Relaxed structures from a DFT study of the gas-phase ligand exchange MoOCl3 + AlH(CH3)2 → MoH(O)Cl2 + Al(CH3)2Cl

They can include metastable forms and fragments. Learned potentials proposed many of the starting structures.

The products' complex (1 Al, 2 C, 3 Cl, 7 H, 1 Mo and 1 O atoms, doublet), relaxed in ωB97X-D3(BJ):
15
pbc="F F F"
Mo -1.32 2.158 0.261
Cl -3.516 2.643 -0.048
Cl 0.693 1.482 -0.902
Cl -1.874 -0.243 0.007
O -0.885 2.628 1.761
Al 0.361 -0.697 -0.194
C 1.086 -0.789 1.601
H 2.189 -0.773 1.591
H 0.776 -1.717 2.112
H 0.751 0.057 2.225
C 0.647 -1.879 -1.701
H 0.304 -2.904 -1.476
H 1.717 -1.946 -1.963
H 0.104 -1.537 -2.598
H -1.032 3.517 -0.675

An intermediate (1 Al, 2 C, 3 Cl, 7 H, 1 Mo and 1 O atoms, doublet), relaxed in ωB97X-D3(BJ):
15
pbc="F F F"
Mo -0.629 1.563 -1.547
Cl -1.132 3.789 -1.404
Cl 0.702 1.884 0.469
Cl -2.702 1.018 -2.305
O 0.417 1.28 -2.764
Al 0.282 -0.35 0.541
C -0.84 -0.755 2.068
H -0.252 -0.763 3.001
H -1.307 -1.749 1.969
H -1.649 -0.016 2.191
C 1.764 -1.318 -0.246
H 2.599 -1.419 0.468
H 1.465 -2.337 -0.544
H 2.152 -0.809 -1.144
H -0.869 -0.018 -0.754

The reactants' complex (1 Al, 2 C, 3 Cl, 7 H, 1 Mo and 1 O atoms, doublet), relaxed in ωB97X-D3(BJ):
15
pbc="F F F"
Mo 0.063 0.978 1.914
Cl -0.864 2.963 1.42
Cl 1.282 1.814 3.655
Cl -1.01 -0.521 3.198
O 1.232 0.372 0.825
Al 0.05 -0.286 -0.555
C 0.109 0.914 -2.075
H -0.773 0.783 -2.725
H 1 0.731 -2.699
H 0.133 1.969 -1.758
C -0.018 -2.22 -0.468
H -0.054 -2.577 0.574
H -0.908 -2.615 -0.985
H 0.864 -2.675 -0.948
H -1.105 0.369 0.626
